Relaxed structures: R-3 MgPSe3(0001) on P-4m2 CdZnTe2(100) [zincblende (110)]

4 cells of MgPSe3(0001) on 5 of CdZnTe2(100), with [1-210] along [001]; the film is strained by +0.1% and −0.2% in the plane and +0.3% along its normal. The learned potential PET-MAD placed the film on the substrate, for up to three pairs of terminations. DFT then relaxed up to 6 Å on each side of the interface, with the rest of the substrate held and the rest of the film rigid, and the same atoms of each slab alone.

The interface (25 Cd, 24 Mg, 24 P, 72 Se, 50 Te and 25 Zn atoms), relaxed in r2SCAN+rVV10:
220
Lattice="0 6.3806 0 -22.1525 0 0 0 0 53.76" pbc="T T F"
Te -17.724 1.645 6.652
Te -13.293 1.645 6.652
Te -8.863 1.645 6.652
Te -4.432 1.645 6.652
Te -0.002 1.645 6.652
Zn -19.941 2.778 7.441
Zn -15.51 2.778 7.441
Zn -11.079 2.778 7.441
Zn -6.649 2.778 7.441
Zn -2.219 2.778 7.441
Cd -17.721 0.088 8.996
Cd -13.29 0.088 8.996
Cd -8.86 0.088 8.996
Cd -4.429 0.088 8.996
Cd 0.002 0.088 8.996
Te -19.938 4.718 9.165
Te -15.507 4.718 9.165
Te -11.077 4.718 9.165
Te -6.646 4.718 9.165
Te -2.216 4.718 9.165
Te -17.722 1.727 11.32
Te -13.291 1.727 11.32
Te -8.861 1.727 11.32
Te -4.431 1.727 11.32
Te 0 1.727 11.32
Zn -19.937 3.19 11.32
Zn -15.507 3.19 11.32
Zn -11.076 3.19 11.32
Zn -6.646 3.19 11.32
Zn -2.215 3.19 11.32
Cd -17.722 0 13.536
Cd -13.291 0 13.536
Cd -8.861 0 13.536
Cd -4.431 0 13.536
Cd 0 0 13.536
Te -19.937 4.653 13.536
Te -15.507 4.653 13.536
Te -11.076 4.653 13.536
Te -6.646 4.653 13.536
Te -2.215 4.653 13.536
Te -17.722 1.727 15.751
Te -13.291 1.727 15.751
Te -8.861 1.727 15.751
Te -4.431 1.727 15.751
Te 0 1.727 15.751
Zn -19.937 3.19 15.751
Zn -15.507 3.19 15.751
Zn -11.076 3.19 15.751
Zn -6.646 3.19 15.751
Zn -2.215 3.19 15.751
Cd -17.722 0 17.966
Cd -13.291 0 17.966
Cd -8.861 0 17.966
Cd -4.431 0 17.966
Cd 0 0 17.966
Te -19.937 4.653 17.966
Te -15.507 4.653 17.966
Te -11.076 4.653 17.966
Te -6.646 4.653 17.966
Te -2.215 4.653 17.966
Te -17.722 1.727 20.181
Te -13.291 1.727 20.181
Te -8.861 1.727 20.181
Te -4.431 1.727 20.181
Te 0 1.727 20.181
Zn -19.937 3.19 20.181
Zn -15.507 3.19 20.181
Zn -11.076 3.19 20.181
Zn -6.646 3.19 20.181
Zn -2.215 3.19 20.181
Cd -13.287 0.002 22.385
Te -19.932 4.646 22.394
Te -6.643 4.646 22.393
Te -2.211 4.644 22.391
Te -15.502 4.651 22.391
Te -11.073 4.65 22.391
Cd -22.146 6.375 22.378
Cd -17.717 6.38 22.382
Cd -8.856 6.379 22.382
Cd -4.427 6.375 22.378
Te -22.143 1.73 24.599
Te -17.714 1.74 24.6
Te -13.287 1.747 24.601
Te -8.862 1.739 24.6
Te -4.433 1.73 24.598
Zn -19.927 3.221 24.645
Zn -15.5 3.231 24.644
Zn -11.075 3.231 24.644
Zn -6.65 3.221 24.643
Zn -2.212 3.205 24.631
Cd -22.147 5.945 26.292
Cd -4.423 5.945 26.29
Cd -17.73 5.962 26.298
Cd -13.285 5.976 26.309
Cd -8.842 5.963 26.3
Te -19.934 4.46 26.936
Te -15.505 4.493 26.923
Te -11.066 4.493 26.923
Te -6.638 4.461 26.934
Te -2.209 4.452 26.913
Se -18.801 2.668 30.248
Se -7.714 2.667 30.245
Se -13.26 5.814 30.249
Se -17.019 5.885 30.236
Se -9.516 5.894 30.231
Se -15.092 2.642 30.266
Se -11.445 2.632 30.265
Se -4.011 2.721 30.279
Se -0.369 2.71 30.28
Se -20.676 5.934 30.318
Se -5.858 5.922 30.316
Se -2.179 5.905 30.349
P -13.266 3.7 30.849
P -18.823 0.575 30.887
P -7.706 0.574 30.883
P -2.186 3.775 30.891
Mg -9.571 3.734 31.94
Mg -15.108 0.53 31.963
Mg -11.422 0.53 31.977
Mg -4.031 0.594 32.037
Mg -16.958 3.734 31.961
Mg -20.651 3.761 31.971
Mg -5.875 3.761 31.987
Mg -0.342 0.594 32.059
P -18.794 0.567 33.103
P -7.733 0.565 33.099
P -13.264 3.722 33.07
P -2.187 3.767 33.114
Se -20.6 1.648 33.727
Se -16.952 1.601 33.689
Se -13.274 1.62 33.695
Se -9.564 1.617 33.685
Se -5.915 1.627 33.723
Se -2.199 1.665 33.741
Se -18.806 4.832 33.688
Se -15.088 4.79 33.672
Se -11.43 4.772 33.669
Se -7.743 4.83 33.685
Se -4.015 4.816 33.724
Se -0.348 4.796 33.724
Se -18.79 2.707 37.02
Se -15.14 2.677 37.025
Se -11.403 2.663 37.026
Se -7.714 2.707 37.02
Se -4.064 2.677 37.025
Se -0.327 2.663 37.026
Se -20.678 5.867 37.025
Se -16.942 5.854 37.026
Se -13.252 5.898 37.02
Se -9.602 5.867 37.025
Se -5.865 5.854 37.026
Se -2.176 5.898 37.02
P -11.419 0.555 37.63
P -0.343 0.555 37.63
P -16.957 3.746 37.63
P -5.881 3.746 37.63
Mg -18.801 0.557 38.719
Mg -7.725 0.557 38.719
Mg -13.263 3.748 38.719
Mg -2.187 3.748 38.719
Mg -15.109 0.553 38.755
Mg -4.032 0.553 38.755
Mg -20.647 3.744 38.755
Mg -9.571 3.744 38.755
P -11.42 0.556 39.848
P -0.344 0.556 39.848
P -16.958 3.746 39.848
P -5.882 3.746 39.848
Se -20.662 1.593 40.453
Se -16.967 1.638 40.45
Se -13.237 1.627 40.452
Se -9.585 1.593 40.453
Se -5.891 1.638 40.45
Se -2.16 1.627 40.452
Se -18.775 4.817 40.452
Se -15.124 4.784 40.453
Se -11.429 4.829 40.45
Se -7.699 4.817 40.452
Se -4.047 4.784 40.453
Se -0.353 4.829 40.45
Se -18.83 2.689 43.737
Se -15.107 2.666 43.738
Se -11.409 2.707 43.737
Se -7.754 2.689 43.737
Se -4.031 2.666 43.738
Se -0.333 2.707 43.737
Se -20.645 5.856 43.738
Se -16.947 5.897 43.737
Se -13.292 5.879 43.737
Se -9.569 5.856 43.738
Se -5.871 5.897 43.737
Se -2.216 5.879 43.737
P -15.115 0.558 44.346
P -4.039 0.558 44.346
P -20.653 3.748 44.346
P -9.577 3.748 44.346
Mg -11.423 0.559 45.438
Mg -0.347 0.559 45.438
Mg -16.961 3.75 45.438
Mg -5.885 3.75 45.438
Mg -18.809 0.557 45.452
Mg -7.732 0.557 45.452
Mg -13.271 3.748 45.452
Mg -2.194 3.748 45.452
P -15.115 0.555 46.561
P -4.039 0.555 46.561
P -20.653 3.745 46.561
P -9.577 3.745 46.561
Se -20.657 1.636 47.163
Se -16.941 1.612 47.16
Se -13.285 1.605 47.162
Se -9.58 1.636 47.163
Se -5.865 1.612 47.16
Se -2.209 1.605 47.162
Se -18.823 4.795 47.162
Se -15.118 4.827 47.163
Se -11.403 4.803 47.16
Se -7.747 4.795 47.162
Se -4.042 4.827 47.163
Se -0.327 4.803 47.16

The strained slab of R-3 MgPSe3(0001) alone (24 Mg, 24 P and 72 Se atoms), relaxed in r2SCAN+rVV10:
120
Lattice="0 6.3806 0 -22.1525 0 0 0 0 30.24" pbc="T T F"
Se -18.798 2.671 6.695
Se -15.092 2.701 6.696
Se -11.437 2.697 6.693
Se -7.722 2.671 6.696
Se -4.014 2.701 6.697
Se -0.361 2.697 6.695
Se -20.629 5.891 6.696
Se -16.976 5.887 6.694
Se -13.26 5.861 6.695
Se -9.553 5.892 6.697
Se -5.898 5.888 6.695
Se -2.183 5.862 6.696
P -18.801 0.561 7.298
P -7.724 0.562 7.299
P -13.263 3.752 7.298
P -2.186 3.753 7.299
Mg -15.107 0.562 8.408
Mg -11.418 0.565 8.415
Mg -4.03 0.563 8.409
Mg -0.34 0.564 8.416
Mg -20.645 3.752 8.408
Mg -16.955 3.755 8.417
Mg -9.568 3.753 8.408
Mg -5.878 3.755 8.416
P -18.8 0.563 9.512
P -7.723 0.564 9.513
P -13.262 3.753 9.512
P -2.184 3.753 9.514
Se -20.623 1.621 10.121
Se -16.969 1.609 10.121
Se -13.267 1.647 10.121
Se -9.547 1.622 10.12
Se -5.892 1.611 10.121
Se -2.189 1.647 10.123
Se -18.804 4.836 10.121
Se -15.085 4.812 10.121
Se -11.431 4.801 10.12
Se -7.728 4.837 10.12
Se -4.008 4.812 10.123
Se -0.354 4.801 10.122
Se -18.793 2.71 13.405
Se -15.142 2.68 13.409
Se -11.406 2.666 13.411
Se -7.716 2.71 13.405
Se -4.066 2.68 13.409
Se -0.33 2.666 13.411
Se -20.68 5.87 13.409
Se -16.944 5.857 13.411
Se -13.254 5.901 13.405
Se -9.604 5.87 13.409
Se -5.868 5.857 13.411
Se -2.178 5.901 13.405
P -11.421 0.558 14.014
P -0.345 0.558 14.014
P -16.959 3.749 14.014
P -5.883 3.749 14.014
Mg -18.804 0.56 15.104
Mg -15.111 0.556 15.14
Mg -7.728 0.56 15.104
Mg -4.035 0.556 15.14
Mg -20.649 3.747 15.14
Mg -9.573 3.747 15.14
Mg -13.266 3.751 15.104
Mg -2.189 3.751 15.104
P -11.422 0.559 16.232
P -0.346 0.559 16.232
P -16.96 3.749 16.232
P -5.884 3.749 16.232
Se -20.664 1.596 16.838
Se -16.97 1.641 16.835
Se -13.239 1.63 16.837
Se -9.588 1.596 16.838
Se -5.893 1.641 16.835
Se -2.163 1.63 16.837
Se -18.777 4.82 16.837
Se -15.126 4.787 16.838
Se -11.431 4.832 16.835
Se -7.701 4.82 16.837
Se -4.05 4.787 16.838
Se -0.355 4.832 16.835
Se -18.833 2.692 20.122
Se -15.109 2.669 20.123
Se -11.411 2.71 20.122
Se -7.756 2.692 20.122
Se -4.033 2.669 20.123
Se -0.335 2.71 20.122
Se -20.648 5.859 20.123
Se -16.95 5.9 20.122
Se -13.295 5.882 20.122
Se -9.571 5.859 20.123
Se -5.873 5.9 20.122
Se -2.218 5.882 20.122
P -15.117 0.561 20.731
P -4.041 0.561 20.731
P -20.655 3.751 20.731
P -9.579 3.751 20.731
Mg -18.811 0.561 21.836
Mg -11.426 0.562 21.823
Mg -7.735 0.561 21.836
Mg -0.349 0.562 21.823
Mg -16.964 3.753 21.823
Mg -13.273 3.751 21.836
Mg -5.888 3.753 21.823
Mg -2.197 3.751 21.836
P -15.117 0.558 22.945
P -4.041 0.558 22.945
P -20.655 3.748 22.945
P -9.579 3.748 22.945
Se -20.659 1.639 23.548
Se -16.943 1.615 23.545
Se -13.288 1.608 23.547
Se -9.583 1.639 23.548
Se -5.867 1.615 23.545
Se -2.212 1.608 23.547
Se -18.826 4.798 23.547
Se -15.121 4.83 23.548
Se -11.405 4.806 23.545
Se -7.75 4.798 23.547
Se -4.045 4.83 23.548
Se -0.329 4.806 23.545

The interface (25 Cd, 24 Mg, 24 P, 72 Se, 50 Te and 25 Zn atoms), relaxed in r2SCAN+rVV10:
220
Lattice="0 6.3806 0 -22.1525 0 0 0 0 53.76" pbc="T T F"
Te -19.942 4.465 6.61
Te -15.511 4.465 6.61
Te -11.08 4.465 6.61
Te -6.65 4.465 6.61
Te -2.219 4.465 6.61
Cd -17.726 5.92 7.329
Cd -13.295 5.92 7.329
Cd -8.865 5.92 7.329
Cd -4.434 5.92 7.329
Cd -0.004 5.92 7.329
Zn -19.94 3.23 8.916
Zn -15.509 3.23 8.916
Zn -11.079 3.23 8.916
Zn -6.648 3.23 8.916
Zn -2.218 3.23 8.916
Te -17.725 1.747 8.975
Te -13.294 1.747 8.975
Te -8.864 1.747 8.975
Te -4.434 1.747 8.975
Te -0.003 1.747 8.975
Cd -17.722 0 11.179
Cd -13.291 0 11.179
Cd -8.861 0 11.179
Cd -4.431 0 11.179
Cd 0 0 11.179
Te -19.937 4.653 11.179
Te -15.507 4.653 11.179
Te -11.076 4.653 11.179
Te -6.646 4.653 11.179
Te -2.215 4.653 11.179
Te -17.722 1.727 13.395
Te -13.291 1.727 13.395
Te -8.861 1.727 13.395
Te -4.431 1.727 13.395
Te 0 1.727 13.395
Zn -19.937 3.19 13.395
Zn -15.507 3.19 13.395
Zn -11.076 3.19 13.395
Zn -6.646 3.19 13.395
Zn -2.215 3.19 13.395
Cd -17.722 0 15.61
Cd -13.291 0 15.61
Cd -8.861 0 15.61
Cd -4.431 0 15.61
Cd 0 0 15.61
Te -19.937 4.653 15.61
Te -15.507 4.653 15.61
Te -11.076 4.653 15.61
Te -6.646 4.653 15.61
Te -2.215 4.653 15.61
Te -17.722 1.727 17.825
Te -13.291 1.727 17.825
Te -8.861 1.727 17.825
Te -4.431 1.727 17.825
Te 0 1.727 17.825
Zn -19.937 3.19 17.825
Zn -15.507 3.19 17.825
Zn -11.076 3.19 17.825
Zn -6.646 3.19 17.825
Zn -2.215 3.19 17.825
Cd -17.722 0 20.04
Cd -13.291 0 20.04
Cd -8.861 0 20.04
Cd -4.431 0 20.04
Cd 0 0 20.04
Te -19.937 4.653 20.04
Te -15.507 4.653 20.04
Te -11.076 4.653 20.04
Te -6.646 4.653 20.04
Te -2.215 4.653 20.04
Zn -19.934 3.167 22.217
Zn -15.505 3.166 22.217
Zn -11.077 3.163 22.215
Zn -6.646 3.164 22.214
Zn -2.216 3.167 22.216
Te -17.719 1.695 22.29
Te -13.291 1.692 22.291
Te -8.862 1.692 22.289
Te -4.431 1.695 22.288
Te 0.001 1.699 22.286
Te -19.929 4.7 24.389
Te -15.502 4.687 24.398
Te -11.075 4.673 24.403
Te -6.647 4.683 24.394
Te -2.22 4.696 24.389
Cd -13.286 0.036 24.604
Cd -8.863 0.032 24.598
Cd -4.436 0.045 24.604
Cd 0.002 0.042 24.596
Cd -17.713 0.051 24.611
Zn -11.068 2.736 26.127
Zn -6.654 2.749 26.118
Zn -19.931 2.77 26.115
Zn -15.49 2.756 26.128
Zn -2.228 2.765 26.115
Te -13.284 1.614 26.915
Te -8.855 1.605 26.912
Te -4.44 1.636 26.906
Te -17.714 1.653 26.906
Te -0.003 1.658 26.88
Se -14.608 0.113 30.276
Se -7.12 0.116 30.262
Se -3.455 0.087 30.336
Se -10.858 0.179 30.279
Se -20.12 3.287 30.318
Se -16.39 3.326 30.292
Se -12.684 3.342 30.304
Se -5.311 3.34 30.284
Se -1.605 3.273 30.322
Se -9.038 3.358 30.307
Se -21.92 0.09 30.38
Se -18.267 0.059 30.353
P -21.933 2.213 30.931
P -10.858 2.283 30.894
P -16.413 5.427 30.923
P -5.305 5.442 30.906
Mg -18.243 2.227 32.007
Mg -3.474 2.235 32.025
Mg -14.553 2.251 32.008
Mg -7.163 2.261 31.982
Mg -12.705 5.47 31.996
Mg -9.013 5.476 32.008
Mg -20.086 5.409 32.097
Mg -1.629 5.413 32.062
P -10.857 2.274 33.114
P -16.387 5.424 33.14
P -5.327 5.44 33.125
P -21.936 2.23 33.154
Se -16.404 1.158 33.73
Se -12.679 1.205 33.717
Se -9.023 1.226 33.713
Se -5.337 1.171 33.723
Se -14.544 4.393 33.725
Se -10.867 4.38 33.725
Se -7.157 4.387 33.714
Se -3.51 4.377 33.748
Se -20.094 1.205 33.764
Se -1.612 1.18 33.76
Se -21.95 4.334 33.772
Se -18.195 4.342 33.761
Se -21.921 0.098 37.056
Se -18.271 0.129 37.06
Se -14.535 0.142 37.062
Se -10.845 0.098 37.056
Se -7.195 0.129 37.06
Se -3.458 0.142 37.062
Se -20.073 3.333 37.062
Se -16.383 3.289 37.056
Se -12.733 3.32 37.06
Se -8.996 3.333 37.062
Se -5.307 3.289 37.056
Se -1.657 3.32 37.06
P -14.55 2.25 37.666
P -3.474 2.25 37.666
P -20.088 5.441 37.666
P -9.012 5.441 37.666
Mg -21.933 2.248 38.755
Mg -10.856 2.248 38.755
Mg -18.24 2.253 38.791
Mg -7.164 2.253 38.791
Mg -16.394 5.439 38.755
Mg -12.702 5.443 38.791
Mg -5.318 5.439 38.755
Mg -1.625 5.443 38.791
P -14.551 2.25 39.884
P -3.474 2.25 39.884
P -20.089 5.44 39.884
P -9.013 5.44 39.884
Se -20.098 1.167 40.486
Se -16.368 1.179 40.488
Se -12.716 1.213 40.489
Se -9.022 1.167 40.486
Se -5.291 1.179 40.488
Se -1.64 1.213 40.489
Se -21.906 4.369 40.488
Se -18.255 4.403 40.489
Se -14.56 4.358 40.486
Se -10.83 4.369 40.488
Se -7.178 4.403 40.489
Se -3.484 4.358 40.486
Se -21.961 0.117 43.773
Se -18.238 0.14 43.774
Se -14.54 0.099 43.773
Se -10.885 0.117 43.773
Se -7.162 0.14 43.774
Se -3.464 0.099 43.773
Se -20.078 3.29 43.773
Se -16.423 3.307 43.773
Se -12.7 3.331 43.774
Se -9.002 3.29 43.773
Se -5.347 3.307 43.773
Se -1.624 3.331 43.774
P -18.246 2.248 44.382
P -7.17 2.248 44.382
P -12.708 5.438 44.382
P -1.632 5.438 44.382
Mg -21.94 2.248 45.488
Mg -14.554 2.246 45.474
Mg -10.864 2.248 45.488
Mg -3.478 2.246 45.474
Mg -20.092 5.437 45.474
Mg -16.402 5.439 45.488
Mg -9.016 5.437 45.474
Mg -5.325 5.439 45.488
P -18.246 2.251 46.597
P -7.17 2.251 46.597
P -12.708 5.441 46.597
P -1.632 5.441 46.597
Se -20.072 1.194 47.196
Se -16.416 1.201 47.198
Se -12.711 1.169 47.199
Se -8.996 1.194 47.196
Se -5.34 1.201 47.198
Se -1.635 1.169 47.199
Se -21.954 4.391 47.198
Se -18.249 4.36 47.199
Se -14.534 4.384 47.196
Se -10.878 4.391 47.198
Se -7.173 4.36 47.199
Se -3.458 4.384 47.196
